Relaxed point defects in InSb4Al4As (R3m)

Each is one defect in a periodic cell, named by the atoms that it adds and removes. Nearby atoms may have rearranged, and its site needn't be the most stable one. Unless it was free, the lattice is the bulk crystal's, which may come from another functional.

One interstitial H atom (Al28As7HIn7Sb28, charge +1), loosely relaxed in r2SCAN+rVV10:
71
Lattice="-10.8612 3.7624 0 -2.1722 11.2873 0 -2.1722 -1.2541 -17.7006" pbc="T T T"
In -4.364 2.468 -17.658
In -13.005 10.061 -17.664
In -2.187 -1.224 -17.635
In -8.758 2.567 -17.627
In -11.029 6.266 -17.636
In -8.744 10.192 -17.645
In -6.079 6.022 -17.5
Sb -8.691 2.494 -14.825
Sb -4.35 2.498 -14.84
Sb -10.869 6.273 -14.836
Sb -6.514 6.263 -14.762
Sb -13.039 10.03 -14.846
Sb -8.698 10.027 -14.845
Sb -4.334 10.037 -14.832
Al -8.716 5.002 -13.95
Al -10.87 8.789 -13.953
Al -6.512 8.816 -13.96
Al -6.514 1.253 -13.946
Al -2.177 1.265 -13.944
Al -4.32 5.002 -13.92
Al -13.036 12.54 -13.943
Sb -6.523 1.247 -11.287
Sb -2.182 1.248 -11.284
Sb -8.695 5.021 -11.288
Sb -4.343 5.009 -11.266
Sb -10.87 8.775 -11.292
Sb -6.527 8.776 -11.298
Sb -13.039 12.537 -11.284
Al -10.868 3.769 -10.405
Al -6.526 3.765 -10.404
Al -2.171 3.761 -10.393
Al -8.698 7.538 -10.399
Al -4.354 7.535 -10.404
Al -10.867 11.29 -10.399
Al -6.525 11.29 -10.396
Sb -10.873 3.763 -7.743
Sb -6.531 3.757 -7.741
Sb -2.183 3.757 -7.733
Sb -8.701 7.522 -7.733
Sb -4.362 7.523 -7.741
Sb -10.875 11.286 -7.736
Sb -6.532 11.282 -7.733
Al -8.704 2.518 -6.858
Al -4.357 2.515 -6.857
Al -10.872 6.277 -6.853
Al -6.529 6.273 -6.857
Al -2.188 6.279 -6.865
Al -4.354 10.04 -6.861
Al -8.706 10.041 -6.847
Sb -4.355 2.515 -4.188
Sb -10.871 6.278 -4.187
Sb -6.524 6.259 -4.184
Sb -2.174 6.272 -4.199
Sb -8.702 10.044 -4.172
Sb -4.338 10.043 -4.189
Sb -10.873 13.808 -4.191
Al -6.507 8.783 -3.364
Al -2.183 1.274 -3.306
Al -8.709 5.033 -3.297
Al -4.339 5.034 -3.317
Al -10.875 8.788 -3.295
Al -2.175 8.78 -3.323
Al -8.703 12.572 -3.302
As -2.174 1.234 -0.857
As -4.37 4.95 -0.862
As -2.124 8.822 -0.868
As -6.845 8.966 -0.916
As -8.731 12.626 -0.855
As -8.73 5.041 -0.848
As -10.951 8.808 -0.848
H -5.687 8.332 -0.192

One interstitial H atom (Al28As7HIn7Sb28, charge -1), loosely relaxed in r2SCAN+rVV10:
71
Lattice="-10.8612 3.7624 0 -2.1722 11.2873 0 -2.1722 -1.2541 -17.7006" pbc="T T T"
In -4.341 2.513 -17.693
In -13.024 10.041 -17.692
In -8.691 2.538 -17.574
In -4.352 10.035 -17.566
Sb -6.35 6.135 -15.037
Sb -4.329 2.463 -14.872
Sb -10.944 6.281 -14.908
Sb -13.021 10.097 -14.877
Sb -8.765 10.093 -14.896
Sb -8.737 2.756 -14.766
Sb -4.582 9.87 -14.763
Al -13.075 12.646 -14.05
Al -2.185 1.13 -14.034
Al -6.607 1.338 -14.038
Al -4.243 4.972 -14.014
Al -10.893 8.797 -14.034
Al -8.626 5.543 -13.876
Al -6.996 8.407 -13.848
H -8.385 7.36 -13.402
Sb -6.498 1.238 -11.356
Sb -13.017 12.535 -11.356
Sb -2.146 1.25 -11.35
Sb -8.659 5.021 -11.264
Sb -4.318 5.005 -11.341
Sb -10.823 8.77 -11.349
Sb -6.493 8.756 -11.259
Al -12.998 7.531 -10.455
Al -10.847 11.289 -10.457
Al -6.491 11.293 -10.461
Al -6.486 3.749 -10.446
Al -10.847 3.756 -10.446
Al -8.67 7.532 -10.376
Al -4.306 7.52 -10.437
Sb -10.86 3.756 -7.774
Sb -6.499 3.757 -7.777
Sb -2.165 3.753 -7.779
Sb -4.341 7.508 -7.765
Sb -10.86 11.283 -7.781
Sb -6.515 11.282 -7.787
Sb -8.703 7.53 -7.713
Al -8.679 2.516 -6.892
Al -4.334 2.504 -6.877
Al -10.867 6.267 -6.853
Al -6.522 6.273 -6.863
Al -2.166 6.27 -6.87
Al -4.344 10.034 -6.879
Al -8.688 10.055 -6.856
Sb -4.333 2.487 -4.214
Sb -10.858 6.265 -4.19
Sb -6.523 6.261 -4.195
Sb -2.175 6.267 -4.205
Sb -8.689 10.047 -4.189
Sb -4.343 10.026 -4.212
Sb -10.849 13.8 -4.228
Al -2.162 1.251 -3.294
Al -8.694 5.01 -3.279
Al -4.347 5 -3.323
Al -10.863 8.789 -3.306
Al -6.517 8.784 -3.305
Al -2.155 8.795 -3.327
Al -8.689 12.567 -3.286
As -2.154 1.241 -0.854
As -4.353 4.975 -0.887
As -10.856 8.777 -0.865
As -6.508 8.775 -0.861
As -2.137 8.805 -0.892
As -8.7 4.983 -0.832
As -8.686 12.572 -0.841
In -4.298 7.509 -0.116
In -8.684 7.511 -0.013
In -6.514 11.307 -0.002

One interstitial H atom (Al28As7HIn7Sb28, atomic moments summing to 0.5 μB), loosely relaxed in r2SCAN+rVV10:
71
Lattice="-10.8612 3.7624 0 -2.1722 11.2873 0 -2.1722 -1.2541 -17.7006" pbc="T T T"
In -8.691 2.538 -17.584
In -4.357 10.036 -17.594
Sb -6.332 6.132 -15.045
Sb -4.335 2.466 -14.881
Sb -10.949 6.283 -14.918
Sb -13.011 10.096 -14.893
Sb -8.758 10.106 -14.915
Sb -8.746 2.772 -14.777
Sb -4.564 9.872 -14.785
Al -2.2 1.129 -14.018
Al -6.618 1.339 -14.027
Al -4.231 4.96 -13.997
Al -10.885 8.787 -14.022
Al -13.067 12.619 -14.022
Al -8.629 5.549 -13.865
Al -7.028 8.386 -13.83
H -8.415 7.362 -13.403
Sb -6.502 1.244 -11.354
Sb -2.147 1.254 -11.345
Sb -8.656 5.028 -11.261
Sb -4.315 5.007 -11.335
Sb -10.82 8.772 -11.347
Sb -6.488 8.762 -11.26
Sb -13.016 12.537 -11.345
Al -6.496 11.295 -10.452
Al -6.485 3.747 -10.436
Al -10.85 3.755 -10.436
Al -12.997 7.528 -10.443
Al -8.67 7.53 -10.36
Al -4.309 7.514 -10.421
Al -10.844 11.284 -10.445
Sb -10.856 3.757 -7.771
Sb -6.498 3.758 -7.774
Sb -2.162 3.755 -7.775
Sb -4.339 7.51 -7.759
Sb -10.859 11.282 -7.776
Sb -6.515 11.284 -7.786
Sb -8.698 7.532 -7.708
Al -8.677 2.512 -6.888
Al -4.332 2.502 -6.876
Al -10.866 6.263 -6.851
Al -6.521 6.268 -6.858
Al -2.165 6.267 -6.866
Al -4.345 10.032 -6.878
Al -8.687 10.053 -6.851
Sb -4.33 2.49 -4.217
Sb -10.855 6.266 -4.192
Sb -6.522 6.261 -4.194
Sb -2.175 6.267 -4.205
Sb -8.687 10.049 -4.189
Sb -4.342 10.028 -4.216
Sb -10.848 13.8 -4.229
Al -2.162 1.249 -3.302
Al -8.697 5.006 -3.28
Al -4.347 4.997 -3.323
Al -10.863 8.786 -3.31
Al -6.517 8.781 -3.307
Al -2.156 8.791 -3.333
Al -8.686 12.565 -3.291
As -2.156 1.248 -0.864
As -4.353 4.979 -0.888
As -10.857 8.781 -0.871
As -6.507 8.778 -0.864
As -2.136 8.807 -0.899
As -8.698 4.988 -0.835
As -8.686 12.577 -0.848
In -4.298 7.513 -0.128
In -2.168 3.769 -0.003
In -8.686 7.516 -0.024
In -10.851 11.297 -0.008
In -6.516 11.309 -0.021
